Relaxed structures from a DFT study of a 4-layer stack of MoSe2 in AbA BcB CaC AbA stacking; sites lettered from the bottom, anions in capitals

They can include metastable forms, forms that only their symmetry keeps from distorting, and reference structures, such as a clean host or a free molecule. Many lattices were held, and may come from another functional.

A free-standing sheet (4 Mo and 8 Se atoms), relaxed in optB86b-vdW:
12
Lattice="2.8502 -1.6456 0 2.8502 1.6456 0 0 0 38" pbc="T T F"
Se 0 0 7.529
Mo 1.9 0 9.207
Se 0 0 10.889
Se 1.9 0 14.055
Mo 3.8 0 15.735
Se 1.9 0 17.417
Se 3.8 0 20.584
Mo 0 0 22.263
Se 3.8 0 23.945
Se 0 0 27.112
Mo 1.9 0 28.792
Se 0 0 30.471
